Relaxed structures from a DFT study of Al(C2H5)3 adsorbed on Al/Ni-terminated NiAl(110) precovered with 3.2 C2H5 per nm²

They can include metastable forms and reference structures, such as a clean host or a free molecule. Learned potentials proposed many of the starting structures, and made any amorphous part.

A slab (Al33C12H30Ni32), relaxed in rev-vdW-DF2 with the first 32 atoms held:
107
Lattice="9.9787 0 0 -3.3262 9.408 0 0 0 30" pbc="T T F"
Ni 0 0 6
Al 2.495 0 6
Ni 4.989 0 6
Al 7.484 0 6
Al -0.832 2.352 6
Ni 1.663 2.352 6
Al 4.158 2.352 6
Ni 6.652 2.352 6
Ni -1.663 4.704 6
Al 0.832 4.704 6
Ni 3.326 4.704 6
Al 5.821 4.704 6
Al -2.495 7.056 6
Ni 0 7.056 6
Al 2.495 7.056 6
Ni 4.989 7.056 6
Al 0.832 1.176 8.037
Ni 3.326 1.176 8.037
Al 5.821 1.176 8.037
Ni 8.316 1.176 8.037
Ni 0 3.528 8.037
Al 2.495 3.528 8.037
Ni 4.989 3.528 8.037
Al 7.484 3.528 8.037
Al -0.832 5.88 8.037
Ni 1.663 5.88 8.037
Al 4.158 5.88 8.037
Ni 6.653 5.88 8.037
Ni -1.663 8.232 8.037
Al 0.832 8.232 8.037
Ni 3.326 8.232 8.037
Al 5.821 8.232 8.037
Ni 1.649 2.349 10.021
Al 4.142 2.342 10.015
Al -0.829 2.35 10.012
Ni 3.315 4.716 10.027
Ni 0.022 7.043 10.015
Ni -3.317 9.402 10.013
Al -0.839 9.401 10.031
Ni 5.007 0.021 10.067
Al 7.475 0.005 10.077
Ni 6.643 2.361 10.138
Al 0.851 4.723 10.072
Al 5.836 4.716 10.077
Ni 8.31 4.679 10.06
Al 7.472 7.035 10.074
Al 2.493 7.065 10.109
Ni 4.984 7.071 10.069
Ni 3.3 1.172 11.941
Ni 8.397 1.249 11.934
Ni -0.016 3.493 11.925
Ni 4.886 3.474 11.916
Ni -1.644 8.243 11.97
Al 2.467 3.497 12.12
Al -0.815 5.901 12.053
Al 4.125 5.885 12.066
Ni 6.629 5.887 12.105
Al 0.792 8.23 12.062
Ni 3.352 8.269 12.078
Al 5.875 8.259 12.113
Al 0.848 1.169 12.189
Ni 1.665 5.854 12.217
Al 5.784 1.183 12.265
Al 7.495 3.552 12.258
C 6.355 0.175 14.021
C 6.921 4.574 14.018
H 6.404 5.577 14.008
H 3.457 8.537 13.976
C 1.721 5.695 14.26
H 7.216 0.76 14.39
H 6.122 3.909 14.392
H 1.087 4.835 14.521
H 1.178 6.594 14.593
H -1.19 5.463 14.747
H 1.011 9.015 14.712
H 3.599 4.67 14.765
H 3.722 6.444 14.803
C 8.082 4.66 15.019
C 3.047 5.594 15.01
C 5.22 0.172 15.058
H -1.316 3.726 15.065
H 4.865 1.194 15.262
H 7.717 4.885 16.036
H 2.223 9.134 16.012
H 2.874 5.588 16.104
H 0.5 7.144 17.18
H 0.542 5.38 17.335
C 0.318 6.311 17.88
H -0.763 6.299 18.09
H 2.224 6.494 18.923
H -0.027 3.105 19.081
C 1.146 6.432 19.17
H 0.935 7.398 19.666
H -1.312 3.898 19.948
C -0.295 3.483 20.086
Al 0.914 4.988 20.503
H 8.945 1.524 20.788
C -0.336 2.321 21.092
H 0.653 1.853 21.212
H 3.61 6.295 21.665
H -0.648 2.659 22.092
C 1.896 5.038 22.216
H 2.464 4.092 22.306
C 2.831 6.237 22.441
H 2.283 7.191 22.408
H 1.153 4.977 23.034
H 3.345 6.193 23.414

A slab (Al32C6H15Ni32), relaxed in rev-vdW-DF2 with the first 32 atoms held:
85
Lattice="9.9787 0 0 -3.3262 9.408 0 0 0 25" pbc="T T F"
Ni 0 0 6
Al 2.495 0 6
Ni 4.989 0 6
Al 7.484 0 6
Al -0.832 2.352 6
Ni 1.663 2.352 6
Al 4.158 2.352 6
Ni 6.652 2.352 6
Ni -1.663 4.704 6
Al 0.832 4.704 6
Ni 3.326 4.704 6
Al 5.821 4.704 6
Al -2.495 7.056 6
Ni 0 7.056 6
Al 2.495 7.056 6
Ni 4.989 7.056 6
Al 0.832 1.176 8.037
Ni 3.326 1.176 8.037
Al 5.821 1.176 8.037
Ni 8.316 1.176 8.037
Ni 0 3.528 8.037
Al 2.495 3.528 8.037
Ni 4.989 3.528 8.037
Al 7.484 3.528 8.037
Al -0.832 5.88 8.037
Ni 1.663 5.88 8.037
Al 4.158 5.88 8.037
Ni 6.653 5.88 8.037
Ni -1.663 8.232 8.037
Al 0.832 8.232 8.037
Ni 3.326 8.232 8.037
Al 5.821 8.232 8.037
Ni 0.016 0.017 10.001
Al -0.811 2.355 10.028
Al 0.824 4.684 10.036
Ni 0.009 7.046 10.005
Ni 5.002 7.039 10.023
Al -2.469 7.074 10.01
Ni 1.694 9.35 10.037
Al -0.821 9.407 10.035
Al 4.193 2.346 10.106
Ni 1.705 2.371 10.092
Ni 6.693 2.356 10.064
Al 5.82 4.68 10.063
Ni 8.287 4.702 10.06
Al 2.519 7.034 10.053
Al 4.161 9.378 10.071
Ni 3.318 4.643 10.165
Ni 8.358 1.196 11.927
Ni 1.612 5.84 11.911
Ni 6.684 5.976 11.895
Ni 3.329 1.112 11.96
Ni -0.018 3.509 11.955
Ni -1.653 8.23 11.967
Al 5.831 1.113 12.062
Ni 5.048 3.559 12.075
Al -0.829 5.878 12.15
Al 4.16 5.923 12.11
Al 0.801 8.204 12.114
Ni 3.315 8.152 12.121
Al 5.861 8.275 12.069
Al 0.836 1.162 12.151
Al 7.514 3.516 12.269
Al 2.492 3.506 12.496
H 5.194 3.722 13.99
C 6.32 3.672 14.01
C 3.773 7.326 14.002
H 4.301 6.348 14.177
H 6.603 4.668 14.392
H 4.53 8.039 14.374
C 2.446 3.554 14.548
H 1.799 6.593 14.617
H 6.397 1.575 14.682
H 1.436 3.916 14.812
H 3.147 4.344 14.872
C 2.552 7.333 14.93
H 2.061 8.319 14.932
H 2.013 1.46 15.026
H 3.738 1.835 14.989
C 6.722 2.577 15.013
H 7.814 2.524 15.139
C 2.752 2.24 15.271
H 6.269 2.761 16.002
H 2.845 7.101 15.969
H 2.743 2.366 16.368
